Relaxed point defects in Ga3F8 (C2/m)

Each is one defect in a periodic cell, named by the atoms that it adds and removes. Nearby atoms may have rearranged, and its site needn't be the most stable one. Unless it was free, the lattice is the bulk crystal's, which may come from another functional.

One Ga vacancy (F64Ga23, net moment 1 μB), relaxed in r2SCAN:
87
Lattice="3.3013 7.3513 -6.3221 3.3013 -7.3513 -6.3221 -3.5458 0 -18.9216" pbc="T T T"
F 1.407 -2.263 -25.751
F 1.292 2.209 -25.753
Ga -0.203 -1.556 -25.289
F 2.644 -0.029 -25.221
F 2.812 2.056 -23.583
F 0.369 -6.043 -23.479
F 2.891 -2.081 -23.543
F 0.254 -1.47 -23.499
F 0.216 1.366 -23.523
F 0.283 5.915 -23.531
F 1.097 3.657 -22.361
F 1.13 -3.665 -22.289
Ga 1.549 1.817 -22.182
Ga 1.606 -1.88 -22.149
F 1.996 -0.032 -22.148
F 0.161 -5.763 -20.872
F 0.229 -1.595 -20.865
F 0.215 1.562 -20.93
F 2.892 2.13 -20.935
F 0.209 5.744 -20.885
F 2.891 -2.18 -20.848
F -1.876 2.431 -19.576
F -1.925 -2.242 -19.359
F 0.323 -3.68 -19.21
F 0.477 3.707 -19.208
Ga -0.134 -5.532 -19.084
Ga -0.306 1.858 -19.078
Ga -0.113 -1.812 -19.028
Ga 3.081 2.406 -19.003
Ga -0.06 5.499 -19.047
Ga 3.195 -2.554 -18.918
F -0.66 -0.028 -18.88
F 1.575 1.367 -18.784
F 1.654 -5.965 -18.695
F 1.745 5.942 -18.661
F 1.703 -1.454 -18.647
F -0.393 -2.114 -17.195
F -0.349 2.089 -17.208
F 3.525 -2.159 -16.972
F 3.367 1.984 -17.043
F 5.028 -0.081 -16.001
Ga -1.722 -1.84 -15.87
Ga -1.762 1.777 -15.947
Ga 4.692 1.735 -15.829
F -1.205 -0.067 -15.662
F -0.509 2.164 -14.567
F -0.473 -2.303 -14.548
F 3.576 -1.64 -14.364
F 3.567 1.42 -14.42
F 6.284 0.293 -13.296
F 1.354 -5.997 -12.855
F 2.876 -3.762 -12.864
F 1.446 1.393 -12.9
F 2.666 3.649 -12.939
F 1.402 -1.54 -12.837
F 1.377 5.936 -12.842
Ga -0.099 2.425 -12.683
Ga 3.17 -5.614 -12.576
Ga -0.13 -2.595 -12.642
Ga 3.17 5.412 -12.573
Ga 3.247 -1.884 -12.536
Ga 3.31 1.795 -12.533
F 4.917 2.43 -12.331
F 5.081 -2.243 -12.232
F 3.538 -0.077 -12.17
F 2.874 5.126 -10.751
F 2.832 -5.363 -10.714
F 0.189 -2.403 -10.652
F 2.89 -2.253 -10.717
F 0.105 2.023 -10.725
F 2.791 2.033 -10.709
F 1.421 -0.16 -9.911
Ga 1.43 1.687 -9.489
Ga 1.517 -1.993 -9.448
Ga 1.565 5.355 -9.388
F 1.459 3.496 -8.964
F 1.684 -3.859 -8.938
F 2.891 -1.578 -8.183
F 2.824 1.262 -8.196
F 2.966 5.364 -8.185
F 0.256 -1.688 -8.076
F 0.181 1.409 -8.077
Ga 3.314 1.272 -6.4
Ga 3.34 6.05 -6.415
F 1.728 2.144 -5.985
F 1.725 -2.276 -5.93
F 0.314 -0.086 -5.926
